Relaxed crystal structures

Li2Be(CO3)2 (R3), relaxed in r2SCAN:
{"group": "R3", "cell": {"a": 4.634, "c": 17.223}, "sites": [["Li", "3a", 0, 0, 0.01], ["Li", "3a", 0, 0, 0.7584], ["Be", "3a", 0, 0, 0.2198], ["C", "3a", 0, 0, 0.3878], ["C", "3a", 0, 0, 0.5566], ["O", "9b", 0.2949, 0.0386, 0.5564], ["O", "9b", 0.7271, 0.0061, 0.3877]]}

Li2Zn(CO3)2 (R-3), relaxed in r2SCAN:
{"group": "R-3", "cell": {"a": 4.686, "c": 15.784}, "sites": [["Li", "6c", 0, 0, 0.2009], ["Zn", "3a", 0, 0, 0], ["C", "6c", 0, 0, 0.413], ["O", "18f", 0.2644, 0.9807, 0.5856]]}

Li2Mg(CO3)2 (P-1), relaxed in r2SCAN:
{"group": "P-1", "cell": {"a": 4.735, "b": 4.745, "c": 5.564, "alpha": 75.73, "beta": 108.38, "gamma": 119.6}, "sites": [["Mg", "1a", 0, 0, 0], ["Li", "2i", 0.7654, 0.2744, 0.3583], ["C", "2i", 0.408, 0.6401, 0.2366], ["O", "2i", 0.1579, 0.6653, 0.2635], ["O", "2i", 0.3759, 0.3609, 0.2232], ["O", "2i", 0.6845, 0.8968, 0.2281]]}

Li2Be(CO3)2 (P1), relaxed in r2SCAN:
{"group": "P1", "cell": {"a": 4.537, "b": 4.646, "c": 5.764, "alpha": 85.78, "beta": 100.83, "gamma": 120.9}, "sites": [["Li", "1a", 0, 0, 0.98], ["Li", "1a", 0.2465, 0.7317, 0.6279], ["Be", "1a", 0.7395, 0.3438, 0.3015], ["C", "1a", 0.4079, 0.6883, 0.2135], ["C", "1a", 0.5658, 0.3763, 0.7001], ["O", "1a", 0.1129, 0.6584, 0.2328], ["O", "1a", 0.426, 0.4249, 0.1996], ["O", "1a", 0.6718, 0.9835, 0.2045], ["O", "1a", 0.7818, 0.3539, 0.5846], ["O", "1a", 0.6165, 0.6634, 0.741], ["O", "1a", 0.3218, 0.1096, 0.7651]]}

Li2Pd(CO3)2 (P-1), no spin, relaxed in r2SCAN:
{"group": "P-1", "cell": {"a": 4.797, "b": 5.03, "c": 6.287, "alpha": 89.45, "beta": 98.61, "gamma": 124.69}, "sites": [["Pd", "1a", 0, 0, 0], ["Li", "2i", 0.7458, 0.2759, 0.3483], ["C", "2i", 0.4478, 0.6222, 0.2564], ["O", "2i", 0.2261, 0.6064, 0.3509], ["O", "2i", 0.4328, 0.3688, 0.1924], ["O", "2i", 0.7119, 0.9071, 0.229]]}

Li2Mg(CO3)2 (C2/m), relaxed in r2SCAN:
{"group": "C2/m", "cell": {"a": 8.611, "b": 3.155, "c": 7.841, "beta": 94.47}, "sites": [["Mg", "2a", 0, 0, 0], ["Li", "4i", 0.5995, 0, 0.3741], ["C", "4i", 0.3037, 0, 0.2367], ["O", "4i", 0.379, 0, 0.0999], ["O", "4i", 0.1527, 0, 0.2248], ["O", "4i", 0.3771, 0, 0.3827]]}

Li2Zn(CO3)2 (P-1), relaxed in r2SCAN:
{"group": "P-1", "cell": {"a": 4.735, "b": 4.756, "c": 5.571, "alpha": 76.11, "beta": 107.89, "gamma": 119.78}, "sites": [["Zn", "1a", 0, 0, 0], ["Li", "2i", 0.7658, 0.2745, 0.3587], ["C", "2i", 0.4093, 0.6393, 0.2366], ["O", "2i", 0.1578, 0.6592, 0.266], ["O", "2i", 0.3837, 0.3628, 0.2243], ["O", "2i", 0.6846, 0.9001, 0.2279]]}
